Relaxed structures from a DFT study of interstitial H in amorphous In-Ga-Zn oxide (In:Ga:Zn = 1:2:1)

They can include metastable forms and reference structures, such as a clean host or a free molecule. Learned potentials proposed many of the starting structures, and made any amorphous part.

A periodic cell (Ga36HIn18O99Zn18, charge +1), relaxed in r2SCAN:
172
Lattice="12.9681 0 0 0 12.9681 0 0 0 12.9681" pbc="T T T"
In 8.495 12.812 0.027
Ga 11.395 8.397 0.105
Ga 5.751 10.752 0.107
O 12.941 1.5 0.151
Ga 1.184 6.323 0.255
O 2.632 7.614 0.284
O 11.638 10.258 0.344
O 12.712 4.992 0.446
O 5.179 5.19 0.517
Zn 2.615 3.557 0.684
O 6.805 9.278 0.658
Ga 8.592 9.798 0.712
O 9.673 8.255 0.781
O 12.935 7.723 0.873
In 11.082 1.415 1.033
O 3.344 1.816 1.148
O 7.124 11.8 1.103
O 4.597 11.918 1.092
O 7.664 3.65 1.189
Ga 9.167 6.498 1.183
Ga 1.464 1.124 1.28
O 2.271 5.272 1.345
Zn 3.808 6.455 1.359
O 1.761 10.242 1.364
O 9.088 1.1 1.613
Ga 6.527 5.02 1.757
O 7.453 6.587 1.762
Ga 12.826 4.145 2.071
Ga 0.801 8.889 2.061
Ga 11.244 10.945 2.072
O 1.114 2.762 2.221
Zn 6.354 8.161 2.213
O 9.41 10.642 2.226
O 11.281 3.119 2.254
O 10.419 5.87 2.321
Ga 5.984 12.603 2.33
O 11.66 12.681 2.264
O 6.271 1.474 2.381
Ga 7.916 2.24 2.399
In 2.929 11.583 2.495
O 4.609 7.514 2.748
O 1.306 12.87 2.672
Zn 4.406 1.93 2.755
O 12.234 9.635 2.965
O 1.71 7.921 3.327
O 4.298 0.046 3.434
O 6.228 4.749 3.532
Ga 12.757 0.153 3.837
O 3.648 3.347 3.772
O 0.392 4.792 3.778
O 7.277 8.779 3.812
Ga 10.606 2.844 3.947
O 8.741 2.978 3.877
Ga 3.457 8.406 3.85
O 3.636 10.255 3.924
O 6.746 11.843 3.867
Ga 10.595 6.036 4.081
In 8.36 10.603 4.09
In 1.675 3.104 4.234
Zn 0.709 6.636 4.301
O 11.325 1.288 4.501
Ga 11.616 9.178 4.638
Ga 4.843 4.315 4.698
O 11.802 7.29 4.698
O 1.085 1.218 4.904
O 10.954 4.382 4.967
O 12.123 11.752 4.978
In 7.74 4.321 5.132
O 9.065 6.401 5.089
O 9.857 9.424 5.056
In 5.219 12.37 5.146
Ga 7.589 7.625 5.151
O 6.014 3.173 5.586
O 3.362 8.26 5.718
Zn 10.553 12.858 5.723
Zn 3.16 10.181 5.915
O 6.816 6.138 5.976
O 4.078 5.292 6.077
O 1.793 11.51 6.07
Ga 2.033 0.399 6.191
O 12.62 9.38 6.198
O 8.891 11.556 6.154
O 1.547 3.638 6.303
In 12.609 4.513 6.303
O 0.838 6.385 6.282
O 3.81 0.384 6.556
O 7.609 8.763 6.638
Ga 0.068 11.119 6.562
O 6.233 0.409 6.716
O 9.468 1.222 6.709
Zn 2.749 6.735 6.675
O 4.969 10.77 6.656
Ga 9.181 9.748 6.855
O 8.817 4.121 6.981
Ga 5.474 5.843 7.21
In 9.325 6.235 7.238
In 12.347 7.587 7.207
In 5.528 2.41 7.407
Ga 10.033 2.742 7.444
Zn 5.876 9.201 7.428
O 11.889 2.855 7.48
O 11.682 12.168 7.519
O 11.389 5.686 7.641
O 10.226 8.168 7.606
In 8.08 0.045 7.689
O 1.032 0.645 7.786
Ga 2.494 3.986 7.832
Ga 4.995 12.269 7.827
H 12.306 12.866 7.801
O 5.219 7.431 8.053
O 5.974 4.449 8.236
O 3.705 2.682 8.347
O 2.711 5.738 8.411
O 0.902 10.936 8.589
Ga 0.162 2.087 8.673
O 9.13 10.348 8.657
O 7.028 1.95 8.843
Zn 10.533 11.695 9.003
O 6.557 12.123 8.963
Ga 1.923 12.415 9.023
O 3.711 11.901 9.103
O 1.271 3.46 9.192
In 7.721 3.974 9.184
O 12.728 8.21 9.176
O 9.718 3.09 9.289
Zn 10.725 4.809 9.346
O 8.94 5.807 9.3
O 5.876 9.522 9.494
O 9.271 0.031 9.552
In 10.285 8.607 9.723
Ga 5.401 7.778 9.871
Ga 0.26 9.895 9.942
O 12.258 1.515 10.204
Ga 2.926 5.98 10.226
O 11.37 10.377 10.244
O 1.917 0.754 10.281
In 7.696 10.415 10.271
In 3.245 2.491 10.418
Zn 4.692 10.892 10.395
In 6.529 0.716 10.496
Zn 12.728 6.791 10.536
O 3.64 7.668 10.476
O 8.463 8.492 10.641
In 10.183 1.551 10.697
O 11.953 4.956 10.719
O 4.022 4.608 10.815
O 6.292 6.63 10.961
Zn 0.605 4.027 11.105
Zn 8.282 6.635 11.101
O 7.095 4.039 11.246
O 4.724 1.283 11.28
O 1.385 6.032 11.285
O 1.433 9.599 11.321
O 11.275 7.717 11.404
Ga 0.557 0.722 11.545
O 6.368 11.622 11.475
O 12.909 11.925 11.463
Ga 5.583 5.071 11.666
O 7.999 1.489 11.779
O 1.911 2.976 11.933
Ga 2.972 8.732 11.89
Ga 11.152 11.37 11.883
O 4.3 9.989 12.046
O 9.098 10.841 12.164
O 10.508 0.105 12.306
O 10.149 2.97 12.347
Ga 8.325 3.361 12.459
Zn 11.015 4.774 12.466
O 9.187 5.571 12.521
Zn 1.227 11.077 12.689
Zn 3.901 0.435 12.784
O 2.042 12.849 12.881

A periodic cell (Ga36HIn18O99Zn18, charge +1), relaxed in HSE06:
172
Lattice="12.9681 0 0 0 12.9681 0 0 0 12.9681" pbc="T T T"
In 8.505 12.809 0.032
Ga 11.391 8.412 0.111
Ga 5.752 10.752 0.104
O 12.941 1.497 0.154
Ga 1.179 6.326 0.256
O 2.628 7.612 0.264
O 11.624 10.271 0.359
O 12.702 5.003 0.458
O 5.195 5.203 0.502
Zn 2.608 3.552 0.67
O 6.809 9.298 0.687
Ga 8.595 9.811 0.729
O 9.68 8.275 0.807
O 12.933 7.737 0.871
In 11.089 1.407 1.034
O 7.115 11.822 1.089
O 4.597 11.912 1.095
O 3.347 1.816 1.156
O 7.647 3.629 1.173
Ga 9.161 6.519 1.196
Ga 1.467 1.121 1.282
O 2.275 5.272 1.325
Zn 3.808 6.46 1.338
O 1.746 10.251 1.378
O 9.091 1.123 1.591
Ga 6.532 5.013 1.748
O 7.448 6.58 1.778
Ga 12.838 4.137 2.066
Ga 0.787 8.898 2.068
Ga 11.235 10.953 2.086
O 1.121 2.757 2.221
O 11.292 3.111 2.247
Zn 6.352 8.158 2.233
O 9.402 10.657 2.247
Ga 5.987 12.593 2.337
O 11.662 12.687 2.266
O 6.284 1.459 2.419
Ga 7.917 2.244 2.406
O 10.376 5.871 2.354
In 2.931 11.577 2.498
O 4.595 7.515 2.742
O 1.316 12.869 2.672
Zn 4.406 1.914 2.766
O 12.219 9.641 2.976
O 1.691 7.915 3.32
O 4.311 0.023 3.441
O 6.22 4.686 3.509
Ga 12.763 0.164 3.837
O 3.646 3.313 3.811
O 0.407 4.782 3.764
Ga 3.435 8.393 3.842
O 7.295 8.773 3.825
Ga 10.615 2.857 3.939
O 8.749 2.995 3.873
O 3.606 10.236 3.906
O 6.749 11.831 3.874
Ga 10.58 6.032 4.102
In 8.354 10.594 4.105
In 1.672 3.106 4.237
Zn 0.689 6.627 4.298
O 11.332 1.303 4.496
Ga 11.599 9.159 4.639
Ga 4.845 4.306 4.7
O 11.79 7.286 4.691
O 1.102 1.219 4.898
O 10.979 4.384 4.967
O 12.125 11.771 4.975
In 7.729 4.312 5.137
O 9.072 6.407 5.143
O 9.854 9.438 5.074
Ga 7.593 7.618 5.163
In 5.25 12.407 5.155
O 6.015 3.181 5.605
O 3.345 8.253 5.706
Zn 10.561 12.875 5.726
O 6.757 6.127 5.885
Zn 3.175 10.184 5.894
O 4.07 5.275 6.08
O 1.786 11.499 6.076
Ga 2.031 0.383 6.185
O 12.601 9.377 6.194
O 8.874 11.55 6.17
O 1.533 3.652 6.303
In 12.607 4.516 6.322
O 0.82 6.393 6.285
Ga 0.061 11.113 6.539
O 3.805 0.362 6.551
O 4.981 10.784 6.641
O 6.227 0.434 6.732
O 9.458 1.221 6.712
Zn 2.741 6.726 6.67
O 7.614 8.745 6.651
Ga 9.173 9.745 6.869
O 8.832 4.129 6.966
Ga 5.48 5.843 7.181
In 12.359 7.6 7.226
In 9.37 6.226 7.258
In 5.542 2.438 7.428
Ga 10.027 2.74 7.44
Zn 5.876 9.204 7.42
O 11.88 2.861 7.49
O 11.698 12.165 7.512
O 10.237 8.169 7.634
In 8.074 0.046 7.686
O 11.41 5.693 7.658
O 1.032 0.641 7.781
Ga 2.491 3.985 7.829
Ga 4.984 12.273 7.82
H 12.334 12.849 7.791
O 5.228 7.422 8.035
O 6.011 4.468 8.216
O 3.716 2.699 8.349
O 2.702 5.732 8.414
O 0.903 10.94 8.6
Ga 0.162 2.077 8.669
O 9.127 10.351 8.668
O 7.015 1.964 8.864
Zn 10.536 11.701 8.992
O 6.551 12.133 8.956
Ga 1.925 12.413 9.018
O 3.712 11.898 9.1
O 1.268 3.45 9.18
In 7.728 3.977 9.195
O 12.747 8.216 9.179
O 9.71 3.083 9.28
O 8.943 5.794 9.293
Zn 10.728 4.789 9.355
O 9.287 0.053 9.528
O 5.885 9.507 9.484
In 10.293 8.634 9.733
Ga 5.401 7.763 9.849
Ga 0.265 9.899 9.946
O 12.261 1.516 10.203
Ga 2.927 5.975 10.225
O 11.375 10.396 10.246
O 1.908 0.757 10.269
In 7.692 10.397 10.271
In 3.244 2.482 10.411
Zn 4.7 10.875 10.382
In 6.511 0.701 10.486
Zn 12.723 6.798 10.546
O 3.648 7.659 10.47
O 8.479 8.502 10.642
In 10.197 1.549 10.684
O 11.947 4.964 10.729
O 4.03 4.608 10.807
O 6.298 6.623 10.937
Zn 0.613 4.037 11.086
Zn 8.289 6.642 11.1
O 7.104 4.04 11.248
O 4.715 1.271 11.266
O 1.387 6.032 11.282
O 1.448 9.611 11.314
O 11.292 7.765 11.401
Ga 0.564 0.719 11.549
O 6.375 11.598 11.46
O 12.908 11.929 11.478
Ga 5.59 5.074 11.656
O 7.962 1.451 11.783
O 1.919 2.978 11.915
Ga 2.978 8.73 11.878
Ga 11.156 11.377 11.893
O 4.304 9.984 12.042
O 9.1 10.85 12.183
O 10.504 0.113 12.299
O 10.112 2.967 12.314
Ga 8.283 3.277 12.452
Zn 10.994 4.771 12.472
O 9.212 5.634 12.533
Zn 1.239 11.08 12.69
Zn 3.903 0.443 12.795
O 2.04 12.862 12.871

A periodic cell (Ga36HIn18O99Zn18, net moment 1 μB), relaxed in r2SCAN:
172
Lattice="12.9681 0 0 0 12.9681 0 0 0 12.9681" pbc="T T T"
O 0.054 1.523 0.093
In 8.618 12.747 0.12
Ga 1.233 6.353 0.246
Ga 11.49 8.458 0.155
Ga 5.779 10.78 0.159
O 2.676 7.636 0.28
O 12.756 5.021 0.389
O 11.645 10.301 0.433
Zn 2.644 3.597 0.606
O 5.279 5.189 0.559
Ga 8.662 9.703 0.625
O 6.846 9.306 0.679
O 9.763 8.2 0.79
O 0.048 7.747 0.912
In 11.189 1.404 1.02
O 3.431 1.87 1.104
O 4.588 11.923 1.136
O 7.051 11.943 1.057
Ga 1.548 1.201 1.239
O 7.777 3.652 1.227
Ga 9.298 6.442 1.21
O 2.366 5.309 1.291
Zn 3.884 6.495 1.343
O 1.784 10.279 1.432
O 9.2 1.086 1.662
Ga 6.644 5.036 1.786
O 7.575 6.603 1.774
Ga 12.813 4.22 2.033
O 1.198 2.894 2.114
Ga 0.776 8.95 2.143
O 9.313 10.698 2.065
O 11.868 12.712 2.242
O 11.401 3.039 2.322
O 10.581 5.808 2.319
Zn 6.468 8.18 2.269
O 6.339 1.538 2.435
Ga 8.015 2.23 2.433
Ga 11.144 11.036 2.36
Ga 6.018 12.671 2.385
In 2.972 11.619 2.527
O 1.463 0.04 2.679
Zn 4.446 1.968 2.748
O 4.659 7.595 2.719
O 12.193 9.577 2.997
O 1.772 8.02 3.383
O 4.354 0.097 3.463
O 6.372 4.814 3.578
O 3.763 3.449 3.732
O 0.435 4.984 3.655
Ga 12.884 0.263 3.81
O 8.856 2.936 3.913
Ga 3.527 8.456 3.858
O 7.259 8.823 3.901
O 6.775 11.836 3.881
Ga 10.716 2.74 4.009
O 3.693 10.327 4.048
In 1.766 3.381 4.118
Ga 10.744 5.977 4.097
In 8.478 10.65 4.105
O 10.641 11.186 4.301
Zn 0.69 6.792 4.361
O 11.357 1.134 4.571
Ga 4.974 4.347 4.702
Ga 11.353 9.327 4.673
O 1.115 1.546 4.768
O 11.777 7.364 4.767
O 11.116 4.305 4.96
O 9.146 6.243 5.001
In 7.877 4.325 5.145
In 5.133 12.081 5.107
Ga 7.932 7.722 5.167
O 9.56 9.022 5.232
O 0.506 12.017 5.274
O 6.106 3.195 5.623
O 3.483 8.226 5.736
Zn 10.408 12.718 5.664
Ga 1.747 0.318 5.914
O 4.254 5.392 6.042
Zn 3.202 10.175 6.035
O 1.639 3.831 6.226
O 7.109 6.11 6.202
O 12.403 9.523 6.22
O 0.863 6.483 6.322
O 8.592 11.409 6.281
O 3.208 12.228 6.255
In 12.65 4.524 6.402
O 9.312 1.201 6.594
Zn 2.8 6.67 6.697
O 5.136 10.567 6.702
O 5.782 0.366 6.771
Ga 12.824 11.2 6.821
O 7.644 8.523 6.869
O 8.882 4.062 7.021
H 1.979 9.723 6.955
Ga 9.067 9.7 7.009
Ga 5.626 5.801 7.247
In 12.277 7.648 7.16
In 9.21 6.243 7.289
O 11.364 12.125 7.308
In 5.577 2.445 7.444
Ga 10.036 2.628 7.415
O 11.886 2.768 7.418
Zn 5.906 9.001 7.476
O 11.373 5.69 7.62
In 8.023 0.027 7.677
O 1.203 0.685 7.662
O 10.215 8.113 7.741
Ga 2.467 3.912 7.849
Ga 5.112 11.995 7.899
O 5.193 7.315 8.148
O 3.69 2.583 8.292
O 6 4.394 8.332
O 2.753 5.649 8.433
O 0.879 11.039 8.489
Ga 0.124 1.936 8.59
O 7.067 1.863 8.826
O 9.143 10.292 8.791
Zn 10.528 11.732 8.941
Ga 2.043 12.478 8.874
O 6.648 12.042 8.972
O 1.177 3.388 9.094
O 12.825 8.268 9.13
O 3.756 11.808 9.102
In 7.793 3.891 9.21
O 9.784 3.01 9.278
Zn 10.758 4.761 9.283
O 8.95 5.723 9.356
O 9.238 0.038 9.553
O 5.897 9.463 9.564
In 10.323 8.633 9.809
Ga 5.45 7.719 9.944
Ga 0.299 9.952 9.923
O 1.98 0.733 10.211
O 12.297 1.409 10.171
Ga 2.99 5.935 10.238
O 11.424 10.433 10.225
In 7.716 10.353 10.349
In 3.328 2.436 10.406
In 6.644 0.645 10.539
Zn 12.801 6.831 10.479
O 3.685 7.626 10.511
Zn 4.696 10.84 10.467
O 11.999 4.992 10.644
In 10.232 1.488 10.706
O 4.092 4.56 10.837
O 8.519 8.438 10.774
Zn 0.645 4.025 10.995
O 6.349 6.574 11.018
Zn 8.339 6.57 11.13
O 4.805 1.236 11.257
O 7.154 3.961 11.278
O 1.433 6.027 11.264
O 1.535 9.665 11.251
O 11.417 7.789 11.432
Ga 0.642 0.687 11.509
O 6.344 11.59 11.469
O 0.043 11.884 11.465
Ga 5.653 5.008 11.706
O 8.084 1.436 11.843
O 1.958 2.989 11.849
Ga 3.004 8.728 11.879
Ga 11.26 11.344 11.922
O 4.318 9.979 12.121
O 9.1 10.822 12.118
O 10.591 0.068 12.326
O 10.238 2.94 12.342
Zn 11.086 4.769 12.385
Ga 8.409 3.314 12.49
O 9.261 5.521 12.543
Zn 1.308 11.084 12.728
Zn 3.983 0.43 12.798
O 2.106 12.888 12.843

A periodic cell (Ga36HIn18O99Zn18, net moment 1 μB), relaxed in HSE06:
172
Lattice="12.9681 0 0 0 12.9681 0 0 0 12.9681" pbc="T T T"
O 0.048 1.531 0.122
Ga 11.474 8.465 0.137
Ga 5.769 10.763 0.139
In 8.623 12.737 0.14
Ga 1.228 6.361 0.248
O 2.662 7.651 0.251
O 12.749 5.025 0.396
O 11.623 10.302 0.427
Zn 2.647 3.61 0.617
O 5.302 5.223 0.566
Ga 8.661 9.717 0.621
O 6.849 9.313 0.675
O 9.757 8.216 0.795
O 0.033 7.758 0.886
In 11.189 1.383 1.041
O 7.034 11.947 1.031
O 3.436 1.874 1.111
O 4.581 11.886 1.135
O 7.751 3.628 1.238
Ga 9.293 6.463 1.225
Ga 1.55 1.216 1.257
O 2.379 5.333 1.281
Zn 3.889 6.531 1.311
O 1.744 10.3 1.436
O 9.198 1.093 1.66
Ga 6.65 5.032 1.802
O 7.577 6.593 1.809
Ga 12.813 4.211 2.027
O 1.224 2.92 2.105
Ga 0.744 8.959 2.124
O 9.302 10.725 2.055
O 11.889 12.696 2.247
O 11.424 3.013 2.339
O 10.563 5.809 2.333
Zn 6.471 8.186 2.271
Ga 11.135 11.031 2.359
Ga 6.027 12.636 2.385
O 6.355 1.504 2.476
Ga 8.016 2.223 2.458
In 2.95 11.628 2.51
O 1.492 0.096 2.734
Zn 4.449 1.923 2.747
O 4.638 7.658 2.686
O 12.17 9.568 2.991
O 4.384 0.044 3.443
O 1.73 8.008 3.35
O 6.37 4.777 3.593
O 0.447 4.987 3.635
Ga 12.872 0.276 3.819
O 3.766 3.358 3.804
Ga 3.469 8.475 3.804
O 8.866 2.954 3.917
O 7.313 8.816 3.879
O 6.79 11.825 3.89
Ga 10.721 2.73 4.021
In 1.765 3.416 4.108
Ga 10.731 5.968 4.105
O 3.523 10.314 4.061
In 8.487 10.642 4.106
Zn 0.644 6.799 4.341
O 10.633 11.164 4.291
O 11.307 1.097 4.554
Ga 5.009 4.253 4.726
Ga 11.346 9.329 4.679
O 0.968 1.661 4.782
O 11.749 7.366 4.765
O 11.142 4.3 4.958
O 9.146 6.242 5.017
In 7.891 4.333 5.161
Ga 7.946 7.743 5.189
In 5.218 12.23 5.151
O 9.561 9.03 5.266
O 0.588 12.077 5.306
O 3.487 7.9 5.627
O 6.168 3.154 5.659
Zn 10.394 12.695 5.691
Zn 2.881 10.731 5.916
Ga 1.691 0.518 5.953
O 4.306 5.265 6.083
H 3.064 8.634 6.108
O 7.143 6.132 6.235
O 12.436 9.508 6.198
O 3.282 12.635 6.207
O 1.665 3.867 6.258
O 0.805 6.453 6.305
O 8.607 11.443 6.286
In 12.643 4.509 6.421
O 9.32 1.204 6.63
Zn 2.724 6.344 6.632
O 5.022 10.672 6.67
O 5.881 0.41 6.823
O 7.564 8.624 6.822
Ga 12.891 11.176 6.813
O 8.897 4.068 7.021
Ga 9.03 9.724 7.014
In 12.249 7.65 7.153
Ga 5.647 5.819 7.256
In 9.225 6.217 7.3
O 11.404 12.068 7.283
Ga 10.022 2.634 7.442
O 11.87 2.778 7.444
Zn 5.817 9.078 7.429
In 5.597 2.48 7.495
O 11.372 5.69 7.628
In 8.033 0.044 7.705
O 1.158 0.726 7.714
O 10.178 8.099 7.751
Ga 2.456 3.829 7.911
Ga 5.119 12.046 7.913
O 5.186 7.343 8.113
O 6.033 4.418 8.347
O 3.714 2.554 8.36
O 2.757 5.569 8.466
O 0.919 11.039 8.494
Ga 0.073 1.947 8.642
O 9.142 10.306 8.791
O 7.059 1.886 8.889
Zn 10.555 11.735 8.92
Ga 2.029 12.507 8.901
O 6.656 12.057 8.987
O 1.14 3.378 9.125
O 12.819 8.258 9.108
O 3.762 11.885 9.109
O 9.773 3.015 9.298
In 7.795 3.901 9.257
Zn 10.751 4.766 9.298
O 8.944 5.717 9.361
O 9.28 0.051 9.537
O 5.883 9.474 9.537
In 10.314 8.659 9.8
Ga 5.442 7.726 9.905
Ga 0.305 9.932 9.89
O 12.267 1.414 10.213
O 11.439 10.438 10.217
O 1.963 0.741 10.252
Ga 2.993 5.918 10.254
In 7.705 10.349 10.336
Zn 4.693 10.843 10.442
In 3.337 2.417 10.466
Zn 12.786 6.833 10.48
O 3.686 7.611 10.495
In 6.623 0.634 10.559
In 10.212 1.489 10.726
O 11.984 4.998 10.664
O 8.516 8.456 10.757
O 4.097 4.557 10.872
Zn 0.642 4.043 11.021
O 6.342 6.58 10.983
Zn 8.337 6.589 11.132
O 1.531 9.672 11.228
O 4.803 1.218 11.293
O 7.154 3.97 11.309
O 1.427 6.033 11.263
O 11.406 7.818 11.409
Ga 0.621 0.692 11.541
O 6.342 11.572 11.458
O 0.023 11.903 11.49
Ga 5.66 5.031 11.715
Ga 2.997 8.727 11.845
O 8.063 1.406 11.857
O 1.96 3.002 11.866
Ga 11.251 11.348 11.919
O 4.308 9.975 12.092
O 9.095 10.831 12.113
O 10.579 0.07 12.342
O 10.201 2.94 12.347
Zn 11.059 4.769 12.397
Ga 8.373 3.259 12.511
O 9.264 5.568 12.559
Zn 1.298 11.082 12.714
Zn 3.974 0.411 12.831
O 2.092 12.889 12.883

A periodic cell (Ga36HIn18O99Zn18, charge -1), relaxed in r2SCAN:
172
Lattice="12.9681 0 0 0 12.9681 0 0 0 12.9681" pbc="T T T"
O 0.053 1.522 0.092
In 8.606 12.729 0.146
Ga 1.236 6.368 0.248
Ga 11.508 8.454 0.186
Ga 5.77 10.798 0.18
O 2.676 7.647 0.28
O 12.75 5.041 0.377
O 11.645 10.301 0.441
Zn 2.624 3.619 0.593
O 5.301 5.214 0.562
O 6.853 9.303 0.614
Ga 8.671 9.699 0.62
O 9.773 8.201 0.826
In 11.191 1.4 1.027
O 0.063 7.748 0.964
O 3.419 1.892 1.088
O 7.056 11.919 1.118
Ga 1.544 1.222 1.236
O 7.788 3.656 1.245
Ga 9.306 6.433 1.212
O 4.585 11.953 1.154
O 2.373 5.327 1.294
Zn 3.889 6.514 1.341
O 1.766 10.299 1.469
O 9.199 1.086 1.67
Ga 6.639 5.028 1.817
O 7.591 6.584 1.807
Ga 12.779 4.247 2.025
O 9.323 10.731 2.037
O 1.185 2.931 2.09
Zn 6.468 8.184 2.194
Ga 0.813 8.944 2.197
O 11.893 12.705 2.229
O 11.394 3.037 2.33
O 10.6 5.795 2.314
Ga 11.16 11.032 2.347
O 6.333 1.552 2.417
Ga 8.014 2.227 2.443
Ga 6.004 12.683 2.414
In 2.967 11.637 2.55
O 1.485 0.092 2.696
Zn 4.433 1.977 2.727
O 4.673 7.643 2.677
O 12.203 9.571 3.012
O 4.352 0.125 3.464
O 1.82 8.046 3.465
O 6.351 4.783 3.612
O 0.419 5.019 3.64
O 3.754 3.442 3.737
Ga 12.882 0.275 3.806
O 7.313 8.868 3.773
O 8.854 2.926 3.924
Ga 3.606 8.471 3.916
O 6.755 11.883 3.929
Ga 10.713 2.728 4.02
In 1.75 3.418 4.093
Ga 10.737 5.955 4.097
O 3.666 10.35 4.072
In 8.474 10.716 4.089
O 10.631 11.186 4.277
Zn 0.687 6.812 4.382
O 11.327 1.11 4.549
Ga 11.327 9.34 4.67
O 1.023 1.624 4.762
Ga 4.975 4.267 4.756
O 11.756 7.35 4.774
O 9.095 6.224 4.943
O 11.122 4.297 4.966
Ga 8.044 7.789 5.031
In 7.86 4.277 5.178
O 9.541 9.029 5.207
O 0.53 12.061 5.249
In 5.097 12.153 5.155
O 6.113 3.091 5.641
O 3.848 8.104 5.728
Zn 10.496 12.672 5.705
Ga 1.724 0.421 5.903
Zn 3.031 10.352 6.028
O 1.644 3.856 6.213
O 4.249 5.223 6.156
O 3.238 12.453 6.228
O 7.137 5.975 6.333
O 0.896 6.529 6.338
O 12.257 9.52 6.259
O 8.6 11.389 6.283
In 12.661 4.529 6.413
O 9.375 1.155 6.616
H 1.67 9.893 6.602
Zn 2.859 6.693 6.667
O 7.467 8.552 6.661
O 5.021 10.554 6.666
Zn 5.524 8.675 6.788
Ga 0.026 11.114 6.805
O 5.878 0.285 6.855
O 8.916 4.004 7.024
Ga 8.937 9.655 7.01
In 12.225 7.642 7.146
Ga 5.63 5.687 7.342
In 9.135 6.191 7.291
O 11.51 12.081 7.283
Ga 10.073 2.59 7.435
O 11.916 2.776 7.439
In 5.586 2.356 7.481
O 11.364 5.691 7.603
In 8.07 0 7.699
O 1.222 0.723 7.672
O 10.087 8.055 7.713
Ga 2.513 3.946 7.821
Ga 5.23 11.845 7.957
O 5.212 7.269 8.133
O 3.692 2.584 8.29
O 5.992 4.284 8.425
O 2.76 5.681 8.434
Ga 0.162 1.952 8.612
O 0.9 11.096 8.582
O 9.145 10.267 8.768
O 7.105 1.81 8.862
Zn 10.584 11.691 8.857
Ga 2.102 12.511 8.856
O 6.744 11.992 9.029
O 1.216 3.418 9.083
O 12.709 8.307 9.133
O 3.819 11.85 9.12
In 7.816 3.834 9.249
O 9.815 2.989 9.294
Zn 10.762 4.759 9.268
O 8.945 5.674 9.37
O 9.339 0.013 9.531
O 5.872 9.513 9.696
In 10.347 8.626 9.785
Ga 5.475 7.768 9.888
Ga 0.282 10.003 9.956
O 2.003 0.743 10.219
O 12.331 1.445 10.198
Ga 3.002 5.966 10.236
O 11.4 10.441 10.243
In 3.323 2.464 10.401
In 7.71 10.337 10.35
Zn 12.803 6.864 10.489
O 3.706 7.651 10.506
Zn 4.67 10.848 10.525
In 6.625 0.629 10.573
O 12.004 5.011 10.627
In 10.26 1.465 10.716
O 8.557 8.43 10.775
O 4.084 4.583 10.858
Zn 0.652 4.047 10.971
O 6.352 6.573 10.963
Zn 8.338 6.567 11.116
O 4.801 1.274 11.275
O 7.154 3.951 11.307
O 1.435 6.056 11.259
O 1.489 9.623 11.288
Ga 0.657 0.676 11.512
O 11.42 7.788 11.466
O 6.338 11.628 11.519
O 0.035 11.877 11.484
Ga 5.662 5.03 11.699
O 1.946 3.008 11.844
O 8.089 1.418 11.857
Ga 3.007 8.734 11.875
Ga 11.238 11.341 11.926
O 9.096 10.824 12.115
O 4.246 10.042 12.193
O 10.24 2.94 12.346
O 10.584 0.063 12.351
Zn 11.083 4.777 12.359
Ga 8.407 3.292 12.508
O 9.265 5.53 12.542
Zn 1.299 11.072 12.75
Zn 3.973 0.437 12.796
O 2.099 12.886 12.85
